Relaxed surfaces of MnFe2O4 (Fd-3m)

Miller indices refer to the conventional cell with roughly a = 8.2 Å. A slab's termination, or an adsorbate's site, needn't be the most stable one. Unless it was free, the lattice is the bulk crystal's, which may come from another functional.

A (100) slab with H2O added as an adsorbate (16 Fe, 2 H, 8 Mn and 33 O atoms, net moment 40 μB), relaxed in r2SCAN+U with the first 15 atoms held:
59
Lattice="8.5326 0 0 0 8.5326 0 0 0 22.8126" pbc="T T F"
Mn 8.108 0.43 6.619
O 2.089 0.194 6.859
O 4.081 1.944 6.913
O 6.572 4.444 6.907
O 8.324 6.432 6.868
O 0.112 2.283 6.984
O 6.251 8.417 6.985
Fe 4.099 0.017 7.079
Fe 2.177 2.189 7.078
O 1.929 4.158 7.09
Fe 8.505 4.407 7.068
Fe 6.339 6.341 7.094
O 4.368 6.597 7.112
Mn 5.318 3.206 7.84
Mn 1.216 7.305 7.998
O 8.421 0.113 9.039
O 2.006 2.238 9.045
O 0.075 4.207 9.033
O 4.333 8.447 9.048
Fe 6.343 0.029 9.129
Fe 8.503 2.19 9.091
Fe 2.16 4.263 9.056
Fe 4.266 6.375 9.101
O 6.282 6.536 9.064
O 6.477 2.059 9.154
O 4.192 4.331 9.163
O 2.259 6.262 9.245
Mn 3.191 1.085 10.162
Mn 7.437 5.36 10.16
O 8.468 2.061 11.118
Fe 0.021 0.021 11.157
O 6.558 0.15 11.161
Fe 6.429 2.151 11.197
Fe 4.237 4.245 11.183
O 2.208 4.31 11.15
O 4.138 6.24 11.185
Fe 2.14 6.329 11.236
O 2.022 8.43 11.243
O 4.366 2.228 11.284
O 6.311 4.159 11.265
O 0.109 6.496 11.26
Mn 1.066 3.196 12.447
Fe 2.169 0.052 13.192
Fe 4.203 2.126 13.23
Fe 6.448 4.306 13.211
Fe 8.517 6.342 13.213
O 0.084 8.342 13.234
O 6.213 2.229 13.273
O 4.444 4.233 13.267
Mn 4.264 6.388 13.286
O 2.105 6.574 13.27
Mn 6.348 8.463 13.307
O 2.301 1.959 13.414
O 8.363 4.441 13.406
O 4.196 0.054 13.479
O 6.457 6.329 13.493
H 6.861 1.587 14.933
H 7.925 0.533 15.205
O 6.985 0.712 15.352

A (100) slab with H2O added as an adsorbate (16 Fe, 2 H, 8 Mn and 33 O atoms, net moment 40 μB), relaxed in r2SCAN+U with the first 15 atoms held:
59
Lattice="8.5326 0 0 0 8.5326 0 0 0 22.8126" pbc="T T F"
Mn 8.108 0.43 6.619
O 2.089 0.194 6.859
O 4.081 1.944 6.913
O 6.572 4.444 6.907
O 8.324 6.432 6.868
O 0.112 2.283 6.984
O 6.251 8.417 6.985
Fe 4.099 0.017 7.079
Fe 2.177 2.189 7.078
O 1.929 4.158 7.09
Fe 8.505 4.407 7.068
Fe 6.339 6.341 7.094
O 4.368 6.597 7.112
Mn 5.318 3.206 7.84
Mn 1.216 7.305 7.998
O 8.416 0.119 9.016
O 2 2.247 9.047
O 0.082 4.201 9.032
O 4.321 8.449 9.044
Fe 6.351 0.053 9.066
Fe 8.485 2.18 9.098
Fe 2.154 4.269 9.066
Fe 4.258 6.373 9.077
O 6.278 6.531 9.06
O 6.47 2.062 9.158
O 4.189 4.335 9.18
O 2.261 6.268 9.266
Mn 3.17 1.091 10.155
Mn 7.434 5.336 10.151
O 6.498 0.094 11.087
O 8.446 2.032 11.118
Fe 8.514 0.003 11.198
O 2.235 4.33 11.173
Fe 4.251 4.264 11.199
O 4.185 6.287 11.194
O 0.102 6.495 11.239
Fe 6.418 2.111 11.272
O 4.35 2.209 11.301
O 6.288 4.152 11.269
Fe 2.155 6.344 11.275
O 2.032 8.424 11.265
Mn 5.431 7.457 12.328
Mn 1.067 3.164 12.43
Fe 2.03 0.072 13.214
O 6.202 2.294 13.245
Fe 6.501 4.25 13.227
Fe 8.438 6.37 13.208
O 0.116 8.352 13.187
Fe 4.246 2.141 13.251
O 4.359 4.147 13.326
O 2.014 6.536 13.301
O 2.318 1.959 13.417
O 8.418 4.43 13.39
O 6.502 6.201 13.421
O 4.141 0.072 13.533
Mn 3.512 5.63 14.262
H 4.203 8.141 14.437
O 3.949 7.022 15.548
H 4.717 6.938 16.117

A (100) slab with H2O added as an adsorbate (16 Fe, 2 H, 8 Mn and 33 O atoms, net moment 40 μB), relaxed in r2SCAN+U with the first 15 atoms held:
59
Lattice="8.5326 0 0 0 8.5326 0 0 0 22.8126" pbc="T T F"
Mn 8.108 0.43 6.619
O 2.089 0.194 6.859
O 4.081 1.944 6.913
O 6.572 4.444 6.907
O 8.324 6.432 6.868
O 0.112 2.283 6.984
O 6.251 8.417 6.985
Fe 4.099 0.017 7.079
Fe 2.177 2.189 7.078
O 1.929 4.158 7.09
Fe 8.505 4.407 7.068
Fe 6.339 6.341 7.094
O 4.368 6.597 7.112
Mn 5.318 3.206 7.84
Mn 1.216 7.305 7.998
O 8.415 0.12 9.005
O 2 2.249 9.046
O 0.083 4.203 9.033
O 4.324 8.444 9.044
Fe 6.358 0.049 9.069
Fe 8.488 2.175 9.092
Fe 2.154 4.265 9.066
Fe 4.26 6.372 9.081
O 6.276 6.529 9.06
O 6.473 2.063 9.152
O 4.186 4.335 9.184
O 2.257 6.265 9.267
Mn 3.17 1.087 10.149
Mn 7.438 5.343 10.148
O 6.5 0.092 11.091
O 8.447 2.038 11.109
Fe 8.516 0.018 11.229
Fe 4.249 4.25 11.204
O 2.23 4.338 11.188
O 4.172 6.281 11.206
Fe 6.419 2.115 11.251
O 4.363 2.212 11.274
O 6.291 4.169 11.273
Fe 2.143 6.353 11.263
O 0.088 6.503 11.253
O 2.027 8.417 11.254
Mn 5.372 7.504 12.338
Mn 1.042 3.176 12.427
Fe 2.101 0.11 13.207
Fe 4.27 2.031 13.231
O 6.235 2.283 13.224
Fe 6.497 4.236 13.222
Fe 8.418 6.406 13.215
O 0.148 8.371 13.199
O 4.403 4.099 13.33
O 1.969 6.535 13.329
O 2.315 2.011 13.413
O 8.408 4.457 13.403
O 4.09 0.082 13.482
O 6.482 6.231 13.489
Mn 3.325 5.453 14.149
H 5.46 6.53 14.843
H 4.373 7.61 14.814
O 4.575 6.733 15.258

A (100) slab (16 Fe, 8 Mn and 32 O atoms, net moment 40 μB), relaxed in r2SCAN+U with the first 15 atoms held:
56
Lattice="8.5326 0 0 0 8.5326 0 0 0 22.8126" pbc="T T F"
Mn 8.108 0.43 6.619
O 2.089 0.194 6.859
O 4.081 1.944 6.913
O 6.572 4.444 6.907
O 8.324 6.432 6.868
O 0.112 2.283 6.984
O 6.251 8.417 6.985
Fe 4.099 0.017 7.079
Fe 2.177 2.189 7.078
O 1.929 4.158 7.09
Fe 8.505 4.407 7.068
Fe 6.339 6.341 7.094
O 4.368 6.597 7.112
Mn 5.318 3.206 7.84
Mn 1.216 7.305 7.998
Fe 6.364 0.061 9.044
O 8.42 0.125 8.988
O 2.005 2.248 9.043
O 0.082 4.208 9.03
O 4.323 8.438 9.047
O 6.477 2.071 9.138
Fe 8.494 2.179 9.099
Fe 2.153 4.265 9.065
Fe 4.261 6.375 9.087
O 6.268 6.529 9.064
O 4.189 4.347 9.191
O 2.267 6.27 9.273
Mn 3.151 1.068 10.155
Mn 7.417 5.325 10.152
O 6.53 0.121 11.038
O 8.454 2.047 11.117
Fe 8.525 0.018 11.226
Fe 6.418 2.126 11.244
Fe 4.228 4.215 11.209
O 2.211 4.321 11.168
O 2 8.398 11.243
O 4.347 2.187 11.276
O 6.272 4.144 11.264
Fe 2.098 6.332 11.265
O 4.155 6.268 11.319
O 0.058 6.487 11.259
Mn 5.481 7.619 12.32
Mn 1.052 3.186 12.471
Fe 2.073 0.054 13.214
Fe 4.237 1.986 13.239
O 6.194 2.236 13.217
Fe 6.445 4.202 13.229
Fe 8.365 6.373 13.227
O 0.102 8.328 13.196
O 4.38 4.11 13.323
O 1.985 6.511 13.321
O 2.305 1.951 13.404
O 8.35 4.447 13.396
O 4.058 8.5 13.441
O 6.362 6.199 13.45
Mn 3.834 5.955 13.694
